Relaxed structures: Be3Ru on amorphous HfO2

The learned potential PET-MAD made the oxide and the electrode by melting and quenching. DFT then relaxed the atoms toward forces of 0.1 eV/Å.

A periodic stack of oxide and electrode (Be96Hf42O84Ru32), relaxed in r2SCAN:
254
Lattice="10.5 0 0 0 10.5 0 0 0 26.8082" pbc="T T T"
Hf 3.678 5.582 0.229
Hf 5.2 0.006 0.457
O 8.512 2.857 0.459
O 0.989 2.01 0.898
O 6.703 9.05 0.992
Hf 6.67 6.905 1.147
O 10.459 7.63 1.202
O 8.873 0.516 1.519
O 0.417 4.593 1.535
O 3.073 4.062 1.666
O 5.261 5.575 1.691
O 1.711 9.732 1.736
O 2.848 6.692 1.758
Hf 10.212 9.538 2.044
O 4.427 9.475 2.071
O 5.897 1.2 2.225
O 8.338 6.337 2.293
Hf 1.561 3.059 2.548
Hf 8.243 2.182 2.609
Hf 10.334 6.16 2.606
Hf 2.865 8.493 2.885
O 6.371 7.585 3.099
Hf 6.535 9.604 3.119
O 10.021 2.854 3.226
Hf 3.869 5.234 3.193
O 8.755 8.77 3.292
O 2.65 1.581 3.488
O 0.984 7.484 3.706
Hf 4.657 1.656 3.805
O 7.839 0.668 3.869
O 4.963 3.679 3.9
O 0.131 10.399 3.87
O 2.127 4.414 4.133
O 4.013 7.029 4.112
O 7.625 3.338 4.171
Hf 7.939 7.08 4.347
O 9.467 5.586 4.408
O 5.119 10.315 4.446
O 2.443 9.362 4.762
Hf 1.482 0.744 5.221
O 7.179 9.008 5.171
Hf 9.027 10.146 5.159
Hf 9.454 3.599 5.252
O 6.515 6.043 5.438
O 10.212 1.736 5.573
O 5.515 1.89 5.737
Hf 6.219 3.844 5.7
Hf 1.161 8.049 5.733
O 9.488 8.072 5.805
Hf 4.707 6.892 6.038
O 2.528 2.213 6.055
O 4.36 4.799 6.212
O 2.603 6.661 6.177
Hf 2.364 4.112 6.265
Hf 6.032 10.426 6.416
O 0.377 4.45 6.513
O 8.028 0.5 6.678
O 8.057 3.878 6.673
O 4.909 8.73 6.713
O 0.785 9.968 6.654
Be 9.541 7.7 7.335
Be 0.281 5.433 7.684
Be 2.588 6.724 7.737
Be 4.474 4.695 7.874
Ru 5.496 2.284 7.981
Be 7.771 0.921 8.115
Be 7.468 3.681 8.135
Be 0.947 9.527 8.185
Be 5.036 8.591 8.264
Ru 0.642 7.346 8.7
Be 3.462 2.991 8.803
Be 2.275 5.196 9.057
Be 8.154 9.07 9.095
Be 3.916 0.267 9.24
Be 6.493 5.923 9.154
Be 2.723 8.236 9.157
Ru 4.33 6.523 9.42
Ru 6.19 10.411 9.386
Be 5.687 3.984 9.497
Be 9.379 2.911 9.598
Be 8.651 6.916 9.593
Be 1.196 3.472 9.797
Be 6.971 2.218 9.885
Be 10.216 5.462 9.945
Be 6.378 8.018 9.882
Be 8.434 0.574 10.218
Be 4.411 8.835 10.242
Be 2.481 1.56 10.293
Ru 7.936 4.543 10.271
Be 10.146 9.799 10.26
Ru 4.684 2.171 10.572
Be 3.572 4.238 10.573
Ru 1.888 9.692 10.585
Ru 0.246 1.534 10.697
Be 10.409 7.678 10.73
Be 5.698 5.273 11.16
Ru 1.657 5.612 11.272
Be 7.38 6.619 11.261
Be 3.111 7.618 11.261
Ru 8.156 8.82 11.317
Be 4.184 0.137 11.372
Be 10.092 3.912 11.383
Be 8.572 2.45 11.549
Be 5.999 9.518 11.477
Be 6.494 3.233 11.758
Be 1.76 3.317 11.883
Be 3.844 5.803 11.888
Ru 6.897 0.887 12.139
Ru 9.446 6.247 12.15
Ru 5.448 7.513 12.056
Be 9.179 0.438 12.19
Be 1.353 7.828 12.33
Be 10.195 9.066 12.34
Ru 2.724 1.364 12.568
Be 4.341 3.645 12.642
Be 7.394 5.011 12.616
Be 2.893 9.295 12.678
Be 4.99 1.674 12.837
Be 0.848 0.18 12.948
Be 0.4 4.551 13.094
Ru 10.406 2.24 13.16
Be 7.123 9.278 13.365
Be 4.976 10.018 13.433
Be 7.575 7.073 13.487
Be 8.916 3.887 13.591
Be 5.278 5.617 13.557
Be 8.235 1.839 13.685
Be 2.512 4.883 13.724
Ru 3.138 6.986 13.659
Be 0.868 6.467 13.82
Be 9.574 7.913 13.914
Be 1.858 2.858 14.053
Ru 6.462 3.405 14.128
Be 6.406 0.943 14.381
Ru 1.194 8.972 14.411
Ru 9.17 10.245 14.445
Be 2.974 0.25 14.46
Be 9.302 5.88 14.467
Be 3.994 2.321 14.555
Ru 5.665 7.919 14.614
Be 3.619 8.803 14.881
Ru 0.251 4.112 15.302
Be 9.339 2.318 15.365
Be 4.673 4.328 15.357
Be 6.58 5.844 15.353
Ru 1.007 1.218 15.477
Be 7.085 9.641 15.477
Be 8.167 4.379 15.669
Be 0.199 7.335 15.747
Ru 4.817 0.004 15.838
Be 1.817 5.747 15.767
Be 4.273 6.618 15.753
Ru 8.398 7.602 15.848
Be 5.56 2.215 15.92
Be 2.442 3.585 15.928
Be 2.294 7.736 16.074
Be 3.129 1.444 16.299
Be 2.464 9.846 16.309
Ru 7.473 1.3 16.413
Be 9.648 0.727 16.734
Be 9.896 5.695 16.705
Be 6.306 7.937 16.673
Ru 0.226 9.252 16.906
Be 4.158 3.123 17.002
Be 0.21 2.631 17.09
Be 8.444 9.575 17.122
Ru 6.265 4.091 17.27
Be 7.625 6.04 17.315
Be 8.37 3.132 17.379
Ru 3.502 5.233 17.376
Be 1.15 4.561 17.465
Ru 4.115 8.288 17.482
Be 6.187 9.947 17.529
Be 1.212 0.587 17.845
Be 5.476 6.317 17.821
Be 3.737 0.183 17.947
Ru 1.32 6.861 17.947
Be 9.481 7.477 17.97
Ru 2.256 2.594 18.139
Be 6.287 1.946 18.226
Be 2.03 8.988 18.348
Ru 7.173 7.939 18.6
Be 2.287 4.999 19.178
Be 3.315 6.883 19.174
Be 0.094 5.706 19.255
Be 6.909 5.699 19.312
Hf 4.506 3.532 19.472
Be 4.92 8.011 19.617
Be 2.612 1.196 19.722
O 5.671 1.77 19.681
O 8.139 10.346 20.255
O 10.273 4.75 20.418
O 5.893 8.792 20.51
Hf 1.118 3.115 20.606
O 2.74 4.509 20.666
O 4.276 6.888 20.659
Hf 6.337 0.262 20.835
O 7.128 6.063 20.855
Hf 9.946 10.346 20.927
O 2.558 1.607 21.206
O 10.125 1.837 21.155
O 5.245 4.069 21.491
Hf 9.056 5.88 21.546
O 1.422 9.75 21.451
O 9.683 8.238 21.73
Hf 3.808 5.447 22.131
Hf 6.212 7.534 22.063
O 7.1 1.478 22.298
O 8.506 3.915 22.274
O 4.842 0.26 22.434
Hf 1.167 7.98 22.392
Hf 2.893 0.221 22.639
Hf 6.622 3.369 22.724
O 2.069 6.221 22.695
O 0.86 3.352 22.849
O 6.942 9.304 22.82
O 9.559 0.165 22.93
Hf 9.633 2.302 23.231
O 10.174 6.018 23.23
O 7.837 6.915 23.205
O 2.938 8.767 23.243
O 4.85 6.881 23.358
O 3.313 4.204 23.712
Hf 8.848 8.783 23.706
Hf 6.372 0.463 24.11
Hf 1.263 4.914 24.102
O 0.412 8.533 24.12
O 5.389 2.357 24.208
O 6.908 4.574 24.31
O 2.47 1.096 24.402
O 7.928 2.096 24.566
O 9.705 3.923 24.725
Hf 8.635 5.767 24.845
Hf 3.871 8.057 24.955
O 7.948 10.014 25.044
Hf 3.596 2.739 25.127
O 5.056 9.746 25.267
O 10.447 1.622 25.425
O 2.501 6.524 25.515
O 9.005 7.651 25.452
O 1.917 3.76 25.799
O 0.102 5.731 25.878
Hf 6.787 3.445 25.969
O 2.343 9.049 25.985
Hf 0.57 7.766 26.073
Hf 8.767 0.816 26.306
O 4.821 3.916 26.305
Hf 1.644 0.45 26.394
O 6.545 1.271 26.391
O 4.981 7.056 26.412
Hf 0.019 3.567 26.601
O 7.532 5.369 26.587
O 10.351 9.836 26.644
O 3.571 1.2 26.742

A periodic stack of oxide and electrode (Be96Hf42O84Ru32), relaxed in r2SCAN:
254
Lattice="10.5 0 0 0 10.5 0 0 0 26.516" pbc="T T T"
Hf 5.396 3.281 0.032
O 0.47 1.014 0.11
O 9.353 8.032 0.25
O 4.683 1.148 0.424
Hf 6.677 0.301 0.482
O 6.914 8.83 0.462
O 0.917 5.821 0.832
Hf 2.453 7.449 0.832
O 3.784 8.984 0.927
O 4.11 6.414 1.572
O 6.817 6.546 1.632
O 3.887 3.187 1.667
Hf 5.455 8.161 1.738
O 2.251 0.728 1.806
O 6.279 3.839 1.784
O 8.097 0.902 1.891
O 9.452 3.228 1.874
Hf 0.106 1.391 1.992
Hf 9.889 8.143 2.243
O 5.766 10.185 2.282
O 1.467 8.249 2.36
Hf 4.072 1.176 2.456
Hf 0.226 4.744 2.458
O 9.322 6.219 2.615
Hf 4.113 4.8 2.752
Hf 7.653 2.898 2.915
O 10.358 10.106 2.926
O 1.13 2.921 2.964
O 8.075 8.474 3.105
O 2.241 5.372 3.252
Hf 7.445 6.402 3.62
O 6.007 1.745 3.716
O 5.612 7.72 3.758
Hf 7.524 10.371 3.775
O 3.616 10.197 3.949
O 8.058 4.449 4.085
O 3.498 2.389 4.247
Hf 1.56 9.495 4.199
O 8.629 1.57 4.319
O 5.38 5.058 4.303
O 0.249 7.756 4.43
O 0.239 4.793 4.575
O 1.132 1.03 4.788
Hf 1.607 3.043 4.924
O 2.779 7.934 4.979
Hf 1.6 6.28 5.117
O 6.07 10.095 5.171
Hf 4.652 8.611 5.325
O 8.688 9.729 5.348
Hf 4.782 1.222 5.356
O 8.298 6.682 5.476
Hf 9.878 0.821 5.846
O 2.844 4.668 5.787
O 10.224 2.927 6.109
Hf 9.076 4.807 6.118
Hf 5.024 4.741 6.22
O 0.639 9.511 6.218
Hf 9.475 8.162 6.38
O 7.029 4.341 6.533
O 4.923 6.875 6.457
O 3.884 10.263 6.472
O 4.939 2.681 6.723
O 0.253 6.295 6.711
Be 3.478 0.376 7.806
Be 10.126 2.711 7.751
Be 7.488 3.63 7.844
Be 0.561 9.825 7.803
Be 5.08 7.014 7.951
Be 5.44 2.071 8.126
Be 0.346 5.922 8.26
Be 9.308 0.596 8.408
Ru 1.374 1.32 8.946
Ru 8.97 8.837 8.9
Be 7.677 6.276 9.031
Be 6.833 8.25 8.952
Be 0.991 3.681 9.146
Be 6.594 10.451 9.068
Ru 9.266 4.388 9.165
Be 2.436 9.834 9.248
Ru 7.279 2.1 9.482
Be 4.769 9.001 9.511
Ru 4.399 0.744 9.824
Be 6.779 4.373 9.757
Be 3.518 5.422 9.846
Be 9.773 2 9.916
Be 9.561 6.641 9.873
Be 0.71 8.03 9.894
Be 0.176 10.236 9.929
Ru 5.371 6.794 9.988
Be 2.916 7.527 10.041
Be 2.837 3.011 10.062
Be 5.177 2.865 10.154
Be 8.408 0.057 10.308
Ru 1.273 5.688 10.375
Be 7.896 7.621 10.81
Be 2.399 1.29 11.07
Be 8.588 3.252 11.065
Ru 6.528 9.347 11.26
Ru 2.104 9.622 11.3
Be 6.115 1.108 11.359
Ru 0.664 2.991 11.438
Be 9.818 4.854 11.399
Ru 7.644 5.486 11.423
Be 5.197 4.879 11.472
Be 6.645 3.119 11.648
Be 4.355 8.507 11.605
Ru 9.769 9.013 11.59
Be 2.589 4.367 11.802
Be 3.597 6.455 11.821
Be 9.835 6.836 11.91
Be 0.202 0.621 12.03
Be 1.435 7.518 11.979
Ru 4.218 2.616 12.148
Be 6.062 7.026 12.08
Be 4.145 0.135 12.24
Ru 8.425 1.172 12.23
Be 0.529 4.769 13.12
Be 1.864 1.472 13.215
Ru 8.275 3.626 13.348
Be 9.054 5.709 13.327
Ru 7.928 7.825 13.272
Be 0.84 9.393 13.322
Be 10.318 2.474 13.447
Be 5.961 3.971 13.39
Be 4.035 4.592 13.368
Be 6.205 1.86 13.46
Be 2.309 6 13.539
Ru 3.05 8.309 13.594
Be 5.583 8.416 13.599
Be 9.165 9.822 13.642
Be 6.884 10.204 13.612
Be 6.961 5.771 13.655
Be 4.562 6.541 13.889
Ru 0.265 7.191 14.017
Be 3.941 1.564 14.145
Ru 2.234 3.585 14.107
Be 4.508 9.936 14.491
Be 8.041 1.483 14.577
Be 2.189 10.374 14.608
Ru 10.379 0.781 14.966
Be 6.942 3.199 15.203
Be 9.076 8.157 15.207
Be 4.543 3.303 15.318
Be 0.929 5.257 15.316
Be 6.82 7.27 15.332
Be 0.538 3.134 15.439
Be 5.761 5.205 15.381
Be 3.423 5.269 15.425
Be 2.121 7.193 15.445
Be 9.002 3.31 15.489
Ru 8.492 5.74 15.451
Ru 5.853 1.016 15.617
Be 2.089 1.77 15.645
Be 0.687 9.049 15.625
Be 6.145 9.234 15.7
Be 8.217 10.176 15.721
Be 3.103 9.049 15.84
Be 3.699 0.555 15.977
Ru 4.468 7.276 16.051
Be 2.255 3.858 16.547
Be 10.401 6.899 16.511
Ru 8.095 1.797 17.056
Be 5.952 2.981 17.065
Be 7.738 4.129 17.103
Be 6.633 6.106 17.125
Ru 1.79 0.048 17.209
Be 10.36 1.622 17.202
Ru 10.264 4.163 17.248
Ru 4.59 4.808 17.34
Ru 8.265 8.014 17.284
Be 9.796 9.977 17.292
Ru 3.807 2.185 17.414
Ru 2.167 6.014 17.452
Be 6.099 8.146 17.461
Be 7.038 10.104 17.49
Be 2.377 8.264 17.6
Ru 4.55 9.759 17.6
Be 8.805 5.86 17.791
Be 5.84 1.174 18.074
Be 1.558 2.417 18.092
Be 4.222 7.274 18.391
Be 0.244 6.049 18.517
Be 9.053 2.962 18.598
Be 2.669 4.061 18.693
Ru 0.392 8.392 18.917
Be 7.574 7.026 19.102
Be 8.581 9.304 19.072
Be 0.889 0.105 19.186
Be 5.204 3.534 19.245
Be 2.818 9.377 19.286
Be 2.186 6.846 19.572
O 1.942 3.03 19.746
Hf 3.35 1.384 19.903
O 4.8 7.313 19.912
Hf 5.492 9.192 19.986
O 5.625 2.151 20.095
O 8.9 3.011 20.122
O 7.601 9.746 20.265
Hf 7.709 1.27 20.378
O 5.046 4.527 20.532
O 1.321 0.722 20.594
O 7.359 6.686 20.565
O 3.724 9.953 20.582
Hf 8.613 5.007 20.712
Hf 0.321 2.551 20.987
O 2.559 6.259 20.996
O 0.07 4.683 21.102
O 9.86 7.618 21.077
O 9.485 0.957 21.357
Hf 0.153 9.591 21.455
Hf 4.579 6.205 21.566
O 7.354 3.987 21.888
Hf 5.407 3.068 21.995
Hf 0.784 6.396 22.04
O 3.557 2.265 22.103
O 6.71 1.287 22.196
O 1.591 8.393 22.249
O 6.055 8.625 22.205
Hf 7.932 7.706 22.302
O 8.877 5.877 22.68
O 9.099 9.247 22.833
O 0.878 2.479 22.877
O 4.074 4.643 22.951
O 6.175 6.072 23.192
O 3.924 7.377 23.345
O 1.492 5.135 23.496
Hf 2.593 3.29 23.72
Hf 7.672 4.615 23.891
O 6.093 3.101 23.979
O 0.711 10.177 24.039
Hf 7.347 1.462 24.114
O 8.845 2.86 24.056
Hf 2.211 8.37 24.145
O 0.292 7.332 24.188
Hf 5.467 8.765 24.154
O 7.731 8 24.46
Hf 0.1 1.71 24.698
Hf 4.544 5.769 24.68
O 3.677 9.653 24.706
Hf 9.651 9.038 24.835
O 2.387 1.643 24.935
O 6.254 10.438 24.899
O 8.892 0.418 25.099
Hf 0.499 5.508 25.33
O 0.719 3.566 25.352
O 3.818 4.016 25.429
O 8.923 5.539 25.4
O 2.631 6.626 25.437
O 5.437 7.382 25.648
O 6.35 5.036 25.658
O 6.987 2.129 26.148
O 1.521 8.922 26.122
Hf 7.502 6.884 26.241
Hf 2.61 0.193 26.286

A periodic stack of oxide and electrode (Be96Hf42O84Ru32), relaxed in r2SCAN:
254
Lattice="10.5 0 0 0 10.5 0 0 0 26.4489" pbc="T T T"
O 6.226 0.857 0.089
O 1.06 0.575 0.216
Hf 1.068 4.354 0.594
O 7.74 2.827 0.795
Hf 5.89 9.493 0.788
O 1.978 6.175 1.244
O 7.27 5.531 1.261
O 10.012 5.668 1.285
O 4.557 2.703 1.41
O 10.269 2.889 1.462
O 7.25 8.043 1.467
O 3.942 10.454 1.505
O 4.489 6.169 1.582
O 1.938 8.893 1.612
Hf 10.343 0.801 1.745
Hf 6.382 1.843 1.929
O 9.816 9.192 1.916
Hf 8.639 4.205 2.079
Hf 0.483 7.474 2.071
O 7.218 0.005 2.152
O 2.351 3.842 2.189
Hf 6.176 6.677 2.682
O 5.15 8.574 2.7
O 1.488 0.936 2.843
Hf 3.333 9.217 3.027
Hf 3.283 2.204 3.105
Hf 3.209 5.519 3.141
O 7.799 2.562 3.323
Hf 8.246 9.333 3.355
O 5.168 1.437 3.56
O 2.243 7.398 3.572
O 9.799 4.677 3.725
O 7.206 5.096 3.66
O 9.64 0.392 3.831
O 10.115 7.376 3.917
O 7.477 7.642 4.114
O 4.191 3.802 4.193
O 4.867 6.26 4.254
O 3.227 0.13 4.464
O 1.901 2.596 4.741
O 7.223 10.494 4.799
Hf 1.01 0.655 4.927
O 1.965 5.166 4.905
Hf 8.659 6.098 4.873
Hf 8.263 1.721 5.117
Hf 6.335 4.214 5.313
Hf 5.232 0.608 5.405
Hf 0.173 3.917 5.424
Hf 1.22 7.159 5.521
O 1.003 9.209 5.535
O 10.162 1.969 5.701
O 8.395 3.881 5.686
O 6.403 2.274 5.827
O 5.181 9.168 6.041
O 10.226 5.871 6.104
Hf 3.125 3.805 6.15
O 3.852 1.896 6.349
O 7.033 6.039 6.299
O 3.104 7.175 6.254
Hf 5.129 7.157 6.298
O 4.893 4.771 6.632
O 1.299 3.718 7.098
Be 0.687 9.315 7.123
Be 3.241 1.369 7.626
Be 5.402 9.381 7.587
Be 2.868 7.227 7.798
Be 7.078 6.291 8.043
Be 9.478 8.091 8.009
Be 1.047 0.64 8.188
Be 4.92 5.082 8.199
Be 7.211 0.228 8.319
Be 1.724 3.345 8.534
Ru 9.424 10.336 8.582
Be 7.523 8.495 8.734
Be 2.48 9.603 8.806
Ru 5.17 7.489 8.945
Be 0.907 5.634 8.995
Ru 0.955 7.92 9.043
Be 4.857 0.855 9.056
Be 3.678 3.39 9.401
Ru 3.198 5.593 9.447
Be 8.601 1.714 9.532
Ru 8.847 6.566 9.541
Be 5.874 9.565 9.517
Ru 2.687 1.284 9.688
Be 0.277 1.758 9.804
Be 8.084 4.39 9.796
Be 3.092 7.736 9.775
Be 9.525 8.788 10.192
Be 0.841 10.211 10.249
Ru 5.95 5.152 10.334
Be 3.957 9.554 10.354
Be 7.674 10.094 10.354
Be 5.598 2.785 10.476
Be 6.879 7.235 10.462
Ru 1.578 3.84 10.711
Be 10.205 5.156 10.66
Be 1.623 6.365 10.949
Ru 9.449 3.09 11.242
Ru 5.254 0.594 11.289
Be 4.012 4.394 11.313
Be 2.054 8.606 11.329
Ru 9.408 0.445 11.403
Be 7.352 1.712 11.509
Be 5.84 8.808 11.505
Be 7.307 3.818 11.639
Be 8.316 5.735 11.645
Be 10.177 7.096 11.636
Be 1.097 1.724 11.749
Be 2.649 0.274 11.788
Be 3.352 2.354 11.774
Ru 3.987 7.04 11.768
Ru 8.246 8.249 12.022
Be 0.02 9.158 12.127
Be 7.238 10.307 12.373
Be 2.577 5.312 12.494
Be 3.846 9.254 12.504
Be 6.406 6.93 12.588
Ru 5.583 3.155 12.801
Be 1.788 3.422 12.846
Ru 0.336 5.253 12.91
Be 8.796 4.11 13.131
Be 4.821 5.353 13.109
Be 4.136 0.965 13.213
Be 1.786 7.218 13.162
Be 0.011 0.593 13.43
Be 6.17 1.185 13.446
Be 10.472 2.799 13.383
Be 1.729 9.598 13.368
Be 8.883 9.886 13.518
Ru 8.374 1.821 13.597
Be 6.888 4.938 13.637
Be 3.546 3.411 13.942
Be 8.745 6.296 13.928
Ru 5.636 9.443 13.884
Ru 2.049 1.446 14.056
Be 3.914 7.722 14.08
Ru 10.35 8.116 14.168
Be 7.771 8.243 14.26
Be 3.514 10.014 14.675
Ru 2.908 5.685 14.754
Ru 5.939 6.692 14.813
Be 1.35 3.719 14.906
Be 6.782 2.883 14.95
Be 5.155 4.38 14.955
Be 0.416 5.867 15.093
Be 6.899 0.542 15.194
Be 10.395 1.755 15.197
Ru 9.427 4.054 15.221
Be 0.689 10.099 15.234
Ru 4.647 1.685 15.263
Be 2.06 8.42 15.364
Be 7.553 5.338 15.722
Ru 8.963 10.272 15.776
Be 8.394 2.005 15.933
Be 8.896 7.883 16.027
Be 6.722 8.911 15.986
Be 3.454 3.704 16.139
Be 4.897 10.115 16.348
Ru 4.263 7.877 16.397
Be 1.933 2.163 16.553
Be 1.73 6.803 16.56
Ru 2.505 10.47 16.623
Be 5.611 5.444 16.868
Be 9.588 5.882 16.928
Be 5.586 3.07 16.985
Be 3.401 5.688 17.047
Be 0.285 0.536 17.138
Be 10.004 2.887 17.095
Ru 1.265 4.516 17.125
Ru 0.258 8.486 17.282
Ru 7.717 3.758 17.413
Ru 7.167 7.042 17.369
Ru 6.572 0.782 17.453
Be 4.153 1.374 17.47
Be 8.106 9.38 17.648
Be 2.501 8.464 17.829
Be 8.695 1.28 17.868
Be 5.962 8.883 17.913
Be 3.173 3.771 18.29
Be 0.939 6.387 18.386
Be 0.958 2.724 18.616
Be 9.559 4.407 18.628
Be 4.537 7.331 18.553
Be 8.906 7.527 18.694
Be 6.957 5.364 18.831
Ru 4.188 9.911 18.762
Be 1.818 10.361 18.856
Be 6.771 2.446 18.97
Be 6.551 10.066 19.539
O 3.884 3.491 19.675
O 1.214 6.49 19.926
O 4.09 6.741 19.955
Hf 0.523 8.394 20.021
O 0.737 10.425 20.089
O 1.011 2.708 20.16
O 9.584 4.653 20.189
Hf 4.297 1.509 20.343
O 9.156 7.732 20.295
O 6.624 5.429 20.36
O 6.398 2.473 20.488
Hf 1.062 4.691 20.674
Hf 4.512 5.031 20.871
Hf 3.967 8.572 20.923
O 7.249 9.838 20.905
Hf 7.982 3.865 21.037
O 8.994 1.972 21.187
Hf 7.441 7.298 21.277
O 2.672 1.114 21.541
Hf 0.406 1.281 21.517
O 2.074 8.426 21.542
O 2.755 4.727 21.877
O 5.533 7.643 21.923
Hf 7.249 1.026 21.964
O 5.183 1.027 22.164
O 8.143 5.62 22.406
O 5.313 4.948 22.628
O 0.385 4.965 22.615
O 7.412 3.035 22.923
O 10.014 0.197 23.165
O 1.094 2.382 23.171
O 7.637 8.096 23.172
O 4.037 9.346 23.181
Hf 3.522 0.919 23.348
O 0.04 7.92 23.356
Hf 2.027 8.351 23.605
O 3.658 2.899 23.808
Hf 1.998 4.128 23.808
O 7.384 0.394 23.852
Hf 6.698 4.654 23.916
Hf 9.816 6.101 23.937
Hf 5.467 8.052 23.962
O 3.522 6.977 24.055
Hf 8.836 9.331 24.303
O 1.89 10.288 24.258
Hf 0.296 1.405 24.854
O 9.379 2.729 24.926
O 8.31 5.322 25.043
O 0.791 5.328 25.111
O 5.913 6.359 25.067
O 6.023 3.237 25.208
Hf 7.67 1.85 25.346
O 3.802 0.904 25.443
O 9.285 7.684 25.494
O 6.849 8.791 25.469
O 1.648 2.881 25.658
O 3.275 4.712 25.724
O 1.922 8.066 25.674
O 9.141 0.305 25.807
Hf 4.157 2.849 25.848
O 4.414 8.53 26.12
Hf 3.406 6.67 26.186
Hf 7.611 6.87 26.204
Hf 2.658 9.889 26.354
